Relaxed structures from a DFT study of C on Si's site next to interstitial N in Si (Fd-3m)

They can include metastable forms, forms that only their symmetry keeps from distorting, and reference structures, such as a clean host or a free molecule. Many lattices were held, and may come from another functional. Learned potentials proposed many of the starting structures, and made any amorphous part.

A supercell with the defect (1 C, 1 N and 215 Si atoms, charge -1), relaxed in r2SCAN:
217
Lattice="16.3327 0 0 0 0 16.3327 0 -16.3327 0" pbc="T T T"
Si 0.855 -15.909 0.506
Si 3.501 -2.142 0.65
Si 6.126 -15.656 0.68
Si 3.376 -12.944 0.689
Si 8.847 -12.927 0.684
Si 0.664 -10.226 0.697
Si 6.121 -10.208 0.684
Si 11.545 -10.187 0.692
Si 3.398 -7.491 0.683
Si 8.858 -7.483 0.682
Si 14.29 -7.481 0.686
Si 0.683 -4.756 0.678
Si 6.165 -4.801 0.677
Si 11.592 -4.732 0.684
Si 8.865 -2.034 0.688
Si 11.645 -15.633 0.77
Si 14.227 -12.967 0.822
Si 14.345 -1.903 0.754
N 16.046 -15.587 1.651
Si 4.762 -14.291 2.038
Si 10.212 -14.276 2.049
Si 7.487 -11.566 2.044
Si 4.742 -8.865 2.048
Si 2.039 -6.119 2.04
Si 7.519 -6.129 2.048
Si 12.939 -6.105 2.046
Si 4.819 -3.46 2.039
Si 15.668 -3.367 2.026
Si 2.175 -0.787 1.976
Si 7.491 -0.679 2.043
Si 1.955 -11.639 2.063
Si 12.879 -11.532 2.065
Si 10.202 -8.833 2.051
Si 15.643 -8.848 2.05
Si 10.264 -3.347 2.052
Si 13.138 -0.432 2.271
Si 15.241 -14.421 2.453
Si 0.607 -1.903 3.349
Si 3.388 -15.658 3.372
Si 8.852 -15.649 3.405
Si 11.602 -12.972 3.428
Si 6.122 -12.93 3.4
Si 3.358 -10.249 3.395
Si 8.859 -10.219 3.41
Si 14.273 -10.197 3.42
Si 0.675 -7.481 3.403
Si 6.116 -7.483 3.402
Si 11.569 -7.469 3.404
Si 3.37 -4.729 3.402
Si 8.877 -4.731 3.4
Si 14.301 -4.729 3.393
Si 6.124 -2.042 3.4
Si 11.649 -1.95 3.402
Si 0.539 -12.967 3.467
C 14.122 -15.579 3.571
Si 15.422 -0.432 4.555
Si 13.007 -14.449 4.686
Si 2.009 -14.293 4.739
Si 1.971 -3.319 4.723
Si 7.485 -14.29 4.762
Si 4.752 -11.575 4.759
Si 10.227 -11.593 4.775
Si 15.628 -11.532 4.815
Si 2.032 -8.852 4.761
Si 7.485 -8.849 4.764
Si 12.922 -8.83 4.771
Si 4.741 -6.107 4.756
Si 10.21 -6.112 4.766
Si 15.648 -6.105 4.755
Si 7.487 -3.398 4.762
Si 12.932 -3.377 4.762
Si 4.751 -0.669 4.75
Si 10.211 -0.679 4.769
Si 0.591 -15.634 6.048
Si 14.292 -1.95 6.044
Si 6.121 -15.654 6.119
Si 11.572 -15.651 6.122
Si 14.266 -12.973 6.092
Si 3.385 -12.945 6.106
Si 8.841 -12.928 6.13
Si 0.669 -10.187 6.149
Si 6.116 -10.209 6.122
Si 11.566 -10.206 6.128
Si 3.396 -7.485 6.118
Si 8.845 -7.481 6.123
Si 14.289 -7.47 6.124
Si 6.119 -4.761 6.118
Si 11.573 -4.751 6.121
Si 0.677 -4.732 6.102
Si 3.378 -2.03 6.103
Si 8.847 -2.042 6.123
Si 15.642 -3.347 7.429
Si 1.984 -0.667 7.428
Si 4.754 -14.291 7.475
Si 10.216 -14.282 7.478
Si 15.645 -14.276 7.481
Si 2.039 -11.572 7.479
Si 7.478 -11.568 7.488
Si 12.919 -11.593 7.466
Si 4.758 -8.845 7.484
Si 10.206 -8.843 7.488
Si 15.643 -8.833 7.492
Si 2.031 -6.112 7.465
Si 7.482 -6.121 7.484
Si 12.928 -6.112 7.484
Si 4.752 -3.392 7.466
Si 10.208 -3.4 7.485
Si 7.488 -0.678 7.48
Si 12.925 -0.679 7.482
Si 3.37 -15.654 8.813
Si 8.857 -15.652 8.836
Si 14.289 -15.649 8.842
Si 0.677 -12.927 8.847
Si 6.117 -12.935 8.847
Si 3.399 -10.214 8.844
Si 8.844 -10.208 8.85
Si 14.284 -10.219 8.834
Si 0.678 -7.483 8.836
Si 6.123 -7.487 8.845
Si 11.571 -7.482 8.849
Si 3.403 -4.765 8.831
Si 8.847 -4.763 8.846
Si 14.293 -4.731 8.817
Si 0.673 -2.035 8.828
Si 6.124 -2.041 8.834
Si 11.571 -2.042 8.847
Si 11.564 -12.928 8.853
Si 2.038 -14.292 10.204
Si 7.495 -14.293 10.198
Si 12.931 -14.29 10.209
Si 4.758 -11.574 10.212
Si 10.206 -11.568 10.216
Si 15.65 -11.566 10.207
Si 2.037 -8.849 10.201
Si 7.484 -8.847 10.21
Si 12.929 -8.849 10.209
Si 4.763 -6.124 10.203
Si 10.21 -6.121 10.212
Si 15.645 -6.129 10.175
Si 2.038 -3.406 10.185
Si 7.488 -3.398 10.206
Si 12.932 -3.398 10.206
Si 4.757 -0.678 10.179
Si 10.214 -0.678 10.205
Si 15.65 -0.679 10.203
Si 0.684 -4.8 11.529
Si 3.413 -2.05 11.544
Si 0.681 -15.656 11.568
Si 6.138 -15.66 11.556
Si 11.575 -15.654 11.573
Si 3.395 -12.938 11.578
Si 8.847 -12.935 11.576
Si 14.293 -12.93 11.572
Si 0.677 -10.208 11.572
Si 6.123 -10.214 11.57
Si 11.572 -10.209 11.578
Si 3.406 -7.499 11.559
Si 8.849 -7.487 11.571
Si 14.292 -7.483 11.578
Si 6.129 -4.766 11.565
Si 11.576 -4.761 11.575
Si 8.86 -2.041 11.57
Si 14.294 -2.042 11.57
Si 4.776 -14.306 12.918
Si 10.219 -14.291 12.94
Si 15.656 -14.291 12.932
Si 2.025 -11.575 12.944
Si 7.482 -11.574 12.936
Si 12.934 -11.574 12.942
Si 4.763 -8.854 12.93
Si 10.21 -8.845 12.936
Si 2.044 -6.145 12.916
Si 7.491 -6.124 12.931
Si 15.655 -3.46 12.875
Si 4.771 -3.406 12.922
Si 10.228 -3.391 12.942
Si 2.055 -0.699 12.905
Si 7.515 -0.678 12.937
Si 12.944 -0.669 12.943
Si 15.646 -8.865 12.951
Si 12.937 -6.107 12.953
Si 0.711 -2.142 14.193
Si 3.423 -15.676 14.271
Si 8.881 -15.653 14.324
Si 14.321 -15.658 14.306
Si 0.672 -12.944 14.318
Si 6.116 -12.937 14.299
Si 11.588 -12.945 14.308
Si 3.397 -10.212 14.296
Si 8.85 -10.214 14.294
Si 14.299 -10.249 14.336
Si 0.678 -7.491 14.295
Si 6.134 -7.498 14.287
Si 11.576 -7.485 14.298
Si 3.419 -4.793 14.275
Si 8.863 -4.765 14.291
Si 14.292 -4.729 14.324
Si 6.15 -2.05 14.281
Si 11.591 -2.029 14.316
Si 15.718 -0.786 15.519
Si 2.069 -14.314 15.625
Si 4.778 -6.145 15.65
Si 2.066 -3.437 15.628
Si 4.789 -0.699 15.639
Si 7.49 -14.292 15.656
Si 12.954 -14.293 15.684
Si 4.749 -11.575 15.669
Si 10.214 -11.572 15.655
Si 15.63 -11.639 15.738
Si 2.03 -8.859 15.663
Si 12.932 -8.852 15.661
Si 7.493 -8.849 15.657
Si 10.229 -6.112 15.663
Si 15.653 -6.119 15.655
Si 7.509 -3.407 15.656
Si 12.971 -3.319 15.723
Si 10.266 -0.667 15.71
